Relaxed structures: P63/mmc WS2(0001) on Fd-3m MgAl2O4(111)

6 cells of WS2(0001) on 2 of MgAl2O4(111), with [1-100] along [1-10]; the film is strained by +3.9% and +3.9% in the plane and −1.3% along its normal. The learned potential PET-MAD placed the film on the substrate, for up to three pairs of terminations. DFT then relaxed up to 6 Å on each side of the interface, with the rest of the substrate held and the rest of the film rigid, and the same atoms of each slab alone.

The strained slab of P63/mmc WS2(0001) alone (48 S and 24 W atoms), relaxed in r2SCAN+rVV10:
72
Lattice="-2.8502 4.9368 0 -8.5507 -4.9368 0 0 0 34.56" pbc="T T F"
S -8.551 -1.661 6.571
S -5.7 -0.016 6.571
S -8.551 1.629 6.571
S -2.85 1.63 6.572
S -5.7 3.275 6.572
S -2.85 4.921 6.572
W -6.651 -1.662 8.094
W -9.501 -0.016 8.094
W -3.8 -0.016 8.094
W -6.65 1.629 8.094
W -0.95 1.63 8.094
W -3.8 3.275 8.095
S -8.55 -1.662 9.615
S -5.7 -0.016 9.615
S -8.551 1.63 9.615
S -2.85 1.63 9.615
S -5.701 3.275 9.615
S -2.85 4.921 9.615
S -7.603 -3.303 12.63
S -4.753 -1.657 12.63
S -7.603 -0.012 12.63
S -1.903 -0.012 12.63
S -4.753 1.634 12.63
S -1.903 3.28 12.63
W -6.654 -1.656 14.158
W -9.504 -0.011 14.158
W -3.804 -0.011 14.158
W -6.654 1.635 14.158
W -0.954 1.635 14.158
W -3.804 3.28 14.158
S -7.605 -3.303 15.687
S -4.754 -1.657 15.687
S -7.605 -0.012 15.687
S -1.904 -0.012 15.687
S -4.754 1.634 15.687
S -1.904 3.279 15.687
S -6.661 -1.655 18.756
S -9.511 -0.01 18.756
S -3.811 -0.01 18.756
S -6.661 1.636 18.756
S -0.96 1.636 18.756
S -3.811 3.281 18.756
W -7.61 -3.302 20.284
W -4.76 -1.656 20.284
W -7.61 -0.011 20.284
W -1.909 -0.011 20.284
W -4.76 1.635 20.284
W -1.909 3.28 20.284
S -6.661 -1.657 21.813
S -9.511 -0.012 21.813
S -3.811 -0.012 21.813
S -6.661 1.634 21.813
S -0.961 1.634 21.813
S -3.811 3.279 21.813
S -7.601 -3.299 24.88
S -4.75 -1.653 24.88
S -7.601 -0.008 24.88
S -1.9 -0.008 24.88
S -4.75 1.638 24.88
S -1.9 3.284 24.88
W -6.652 -1.654 26.409
W -9.502 -0.008 26.409
W -3.802 -0.008 26.409
W -6.652 1.637 26.409
W -0.951 1.637 26.409
W -3.802 3.283 26.409
S -7.601 -3.3 27.938
S -4.751 -1.655 27.938
S -7.601 -0.009 27.938
S -1.9 -0.009 27.938
S -4.75 1.636 27.938
S -1.9 3.282 27.938
